Relaxed crystal structures

Mg15ZnO16 (Im-3m), relaxed in r2SCAN+rVV10:
{"group": "Im-3m", "cell": {"a": 8.399}, "sites": [["Zn", "2a", 0, 0, 0], ["Mg", "6b", 0, 0.5, 0.5], ["Mg", "24h", 0, 0.25, 0.25], ["O", "12e", 0.2528, 0, 0], ["O", "12d", 0.25, 0, 0.5], ["O", "8c", 0.25, 0.25, 0.25]]}

Mg(OH)Br (P3m1), relaxed in r2SCAN:
{"group": "P3m1", "cell": {"a": 3.485, "c": 5.44}, "sites": [["Mg", "1a", 0, 0, 0], ["O", "1b", "1/3", "2/3", 0.137], ["H", "1b", "1/3", "2/3", 0.3153], ["Br", "1c", "2/3", "1/3", 0.6701]]}

Mg26BeO27 (Fm-3m), relaxed in r2SCAN+rVV10:
{"group": "Fm-3m", "cell": {"a": 12.532}, "sites": [["Be", "4a", 0, 0, 0], ["Mg", "48h", 0, 0.1653, 0.1653], ["Mg", "24e", 0.3332, 0, 0], ["Mg", "32f", 0.3332, 0.3332, 0.3332], ["O", "4b", 0.5, 0.5, 0.5], ["O", "24e", 0.1601, 0, 0], ["O", "32f", 0.1666, 0.1666, 0.1666], ["O", "48i", 0.5, 0.1666, 0.1666]]}

CaMg26O27 (Fm-3m), relaxed in r2SCAN+rVV10:
{"group": "Fm-3m", "cell": {"a": 12.666}, "sites": [["Ca", "4a", 0, 0, 0], ["Mg", "48h", 0, 0.1682, 0.1682], ["Mg", "24e", 0.3343, 0, 0], ["Mg", "32f", 0.3335, 0.3335, 0.3335], ["O", "4b", 0.5, 0.5, 0.5], ["O", "24e", 0.1749, 0, 0], ["O", "32f", 0.1667, 0.1667, 0.1667], ["O", "48i", 0.5, 0.1667, 0.1667]]}
